Relaxed structures: MoTe2 on PbI2

In the stack, the two sheets are strained by up to about 3% to share a cell.

The stack (I8Mo7Pb4Te14), relaxed in r2SCAN+rVV10:
33
Lattice="9.2515 0 0 -4.6258 8.0121 0 0 0 25.2097" pbc="T T F"
I 0.001 2.671 7.029
I 4.624 2.67 7.028
I -2.314 6.678 7.029
I 2.315 6.676 7.029
Pb 4.624 0.003 8.883
Pb -2.313 4.006 8.883
Pb 2.314 4.005 8.882
Pb -4.625 8.011 8.886
I 2.318 1.332 10.746
I 6.935 1.338 10.748
I -0.007 5.337 10.72
I 4.631 5.347 10.744
Te 4.278 0.931 14.594
Te 0.963 2.081 14.601
Te 6.919 3.228 14.594
Te 3.607 4.362 14.603
Te 0.314 5.514 14.623
Te -2.991 6.658 14.593
Te 2.956 7.794 14.599
Mo 0.311 0.169 16.412
Mo 6.259 1.315 16.408
Mo 2.952 2.456 16.412
Mo -0.354 3.602 16.42
Mo 5.596 4.749 16.41
Mo 2.298 5.893 16.422
Mo -1.014 7.042 16.417
Te 4.277 0.935 18.225
Te 0.971 2.076 18.228
Te 6.915 3.222 18.225
Te 3.617 4.363 18.228
Te 0.309 5.513 18.231
Te -2.996 6.655 18.226
Te 2.955 7.804 18.227
